Relaxed structures from a DFT study of these cases:
- Ru in place of one Mo atom 1.1 Å below the Si-terminated tetragonal MoSi2(112) surface
- Ru in place of one Mo atom 3.1 Å below the Si-terminated tetragonal MoSi2(112) surface
- Ru in place of one Mo atom 5.0 Å below the Si-terminated tetragonal MoSi2(112) surface

They can include metastable forms, forms that only their symmetry keeps from distorting, and reference structures, such as a clean host or a free molecule. Many lattices were held, and may come from another functional. Learned potentials proposed many of the starting structures, and made any amorphous part.

A slab (19 Mo, 1 Ru and 48 Si atoms), relaxed in rev-vdW-DF2 with the first 20 atoms held:
68
Lattice="9.0932 0 0 -4.5466 9.0856 0 0 0 24" pbc="T T F"
Si 2.273 3.452 5.5
Si 6.82 3.452 5.5
Si -2.273 7.995 5.5
Si 2.273 7.995 5.5
Si 0 2.289 6.172
Si 4.546 2.289 6.172
Si 0 6.832 6.172
Si 4.546 6.832 6.172
Mo 2.273 1.168 6.82
Mo 6.82 1.168 6.82
Mo -2.273 5.711 6.82
Mo 2.273 5.711 6.82
Si 0 0.047 7.468
Si 4.546 0.047 7.468
Si 0 4.59 7.468
Si 4.546 4.59 7.468
Si 2.273 3.426 8.141
Si 6.82 3.426 8.141
Si -2.273 7.969 8.141
Si 2.273 7.969 8.141
Mo 0.001 2.292 8.797
Mo 4.546 2.292 8.797
Mo 0 6.837 8.796
Mo 4.547 6.837 8.797
Si 2.273 1.165 9.403
Si 6.82 1.163 9.402
Si -2.273 5.706 9.392
Si 2.274 5.707 9.405
Si 0.001 0.008 10.098
Si 4.546 0.008 10.098
Si 0.002 4.549 10.095
Si 4.545 4.548 10.095
Mo 6.819 3.427 10.75
Mo 2.273 3.429 10.752
Mo -2.273 7.961 10.759
Mo 2.272 7.968 10.755
Si 0.002 2.305 11.427
Si 4.547 2.305 11.427
Si 0.003 6.847 11.427
Si 4.545 6.847 11.428
Si -2.272 5.684 12.023
Si 2.274 1.148 12.076
Si 6.82 1.138 12.081
Si 2.274 5.685 12.092
Mo 0.002 0.016 12.711
Mo 4.543 0.015 12.713
Mo -0.005 4.559 12.724
Mo 4.552 4.56 12.726
Si 2.275 3.409 13.321
Si 6.817 3.397 13.315
Si -2.276 7.978 13.338
Si 2.277 7.957 13.331
Si -0.016 2.282 14.177
Si 4.556 2.279 14.181
Si -0.001 6.83 14.17
Si 4.539 6.834 14.18
Ru -2.275 5.679 14.482
Mo 2.272 1.125 14.631
Mo 6.82 1.114 14.642
Mo 2.271 5.647 14.662
Si -0.076 4.567 15.313
Si 4.588 4.569 15.313
Si -4.532 9.069 15.312
Si -0.063 9.066 15.314
Si 2.201 3.326 15.814
Si 2.148 7.895 15.84
Si 6.775 3.408 15.851
Si -2.372 7.799 15.915

A slab (19 Mo, 1 Ru and 48 Si atoms), relaxed in rev-vdW-DF2 with the first 20 atoms held:
68
Lattice="9.0932 0 0 -4.5466 9.0856 0 0 0 24" pbc="T T F"
Si 2.273 3.452 5.5
Si 6.82 3.452 5.5
Si -2.273 7.995 5.5
Si 2.273 7.995 5.5
Si 0 2.289 6.172
Si 4.546 2.289 6.172
Si 0 6.832 6.172
Si 4.546 6.832 6.172
Mo 2.273 1.168 6.82
Mo 6.82 1.168 6.82
Mo -2.273 5.711 6.82
Mo 2.273 5.711 6.82
Si 0 0.047 7.468
Si 4.546 0.047 7.468
Si 0 4.59 7.468
Si 4.546 4.59 7.468
Si 2.273 3.426 8.141
Si 6.82 3.426 8.141
Si -2.273 7.969 8.141
Si 2.273 7.969 8.141
Mo 0 2.292 8.806
Mo 4.547 2.294 8.8
Mo 0 6.838 8.808
Mo 4.546 6.837 8.805
Si 2.274 1.165 9.401
Si 6.82 1.165 9.401
Si -2.274 5.707 9.403
Si 2.274 5.707 9.404
Si 0 0.009 10.07
Si 4.547 0.006 10.097
Si 4.546 4.548 10.099
Si 0 4.553 10.096
Mo 2.269 3.419 10.755
Mo 6.822 3.419 10.755
Mo -2.294 7.976 10.765
Mo 2.292 7.976 10.764
Si -0.001 2.308 11.43
Si 4.547 2.307 11.43
Si 0 6.843 11.431
Si 4.548 6.841 11.436
Si 2.283 1.144 12.062
Si 6.811 1.144 12.063
Si -2.278 5.68 12.086
Si 2.278 5.68 12.085
Ru 0 0.005 12.645
Mo 4.545 0.009 12.701
Mo 0.001 4.545 12.708
Mo 4.546 4.566 12.715
Si 2.26 3.403 13.326
Si 6.827 3.403 13.325
Si -2.26 7.932 13.328
Si 2.266 7.932 13.323
Si 4.545 2.281 14.185
Si -0.007 6.833 14.207
Si -0.003 2.358 14.288
Si 4.542 6.789 14.294
Mo 2.241 1.102 14.594
Mo 6.846 1.1 14.595
Mo -2.273 5.649 14.635
Mo 2.274 5.652 14.639
Si 4.518 9.073 15.2
Si 4.513 0.016 15.297
Si 4.542 4.506 15.321
Si -0.002 4.566 15.329
Si 2.267 3.322 15.85
Si 6.803 3.324 15.845
Si -2.418 7.884 15.848
Si 2.132 7.889 15.84

A slab (19 Mo, 1 Ru and 48 Si atoms), relaxed in rev-vdW-DF2 with the first 20 atoms held:
68
Lattice="9.0932 0 0 -4.5466 9.0856 0 0 0 24" pbc="T T F"
Si 2.273 3.452 5.5
Si 6.82 3.452 5.5
Si -2.273 7.995 5.5
Si 2.273 7.995 5.5
Si 0 2.289 6.172
Si 4.546 2.289 6.172
Si 0 6.832 6.172
Si 4.546 6.832 6.172
Mo 2.273 1.168 6.82
Mo 6.82 1.168 6.82
Mo -2.273 5.711 6.82
Mo 2.273 5.711 6.82
Si 0 0.047 7.468
Si 4.546 0.047 7.468
Si 0 4.59 7.468
Si 4.546 4.59 7.468
Si 2.273 3.426 8.141
Si 6.82 3.426 8.141
Si -2.273 7.969 8.141
Si 2.273 7.969 8.141
Mo -0.005 2.285 8.809
Mo 4.551 2.286 8.809
Mo 0.024 6.845 8.821
Mo 4.523 6.845 8.821
Si 2.273 1.167 9.399
Si 6.82 1.176 9.397
Si -2.273 5.706 9.405
Si 2.273 5.688 9.394
Si 0.016 0.01 10.091
Si 4.53 0.01 10.091
Si 0.001 4.547 10.099
Si 4.545 4.547 10.098
Mo 2.272 3.429 10.747
Mo 6.819 3.413 10.747
Mo -2.275 7.962 10.744
Ru 2.271 7.968 10.747
Si -0.001 2.298 11.438
Si 4.55 2.298 11.438
Si -0.015 6.835 11.447
Si 4.565 6.835 11.447
Si 2.274 1.13 12.075
Si 6.821 1.148 12.088
Si -2.273 5.671 12.088
Si 2.274 5.666 12.086
Mo 0.006 4.553 12.698
Mo 4.541 4.553 12.698
Mo 0.023 9.075 12.678
Mo 4.523 9.075 12.679
Si 2.274 3.392 13.326
Si 6.82 3.401 13.324
Si -2.272 7.937 13.321
Si 2.272 7.936 13.348
Si -0.007 2.292 14.224
Si 4.538 2.292 14.224
Si -0.006 6.83 14.229
Si 4.537 6.829 14.227
Mo 2.272 1.097 14.618
Mo 6.819 1.101 14.626
Mo -2.274 5.643 14.638
Mo 2.272 5.652 14.625
Si -0.025 4.54 15.308
Si 4.514 4.539 15.308
Si -0.027 9.079 15.288
Si 4.512 9.08 15.287
Si 2.142 3.323 15.832
Si 6.688 3.321 15.826
Si -2.419 7.872 15.834
Si 2.131 7.868 15.868
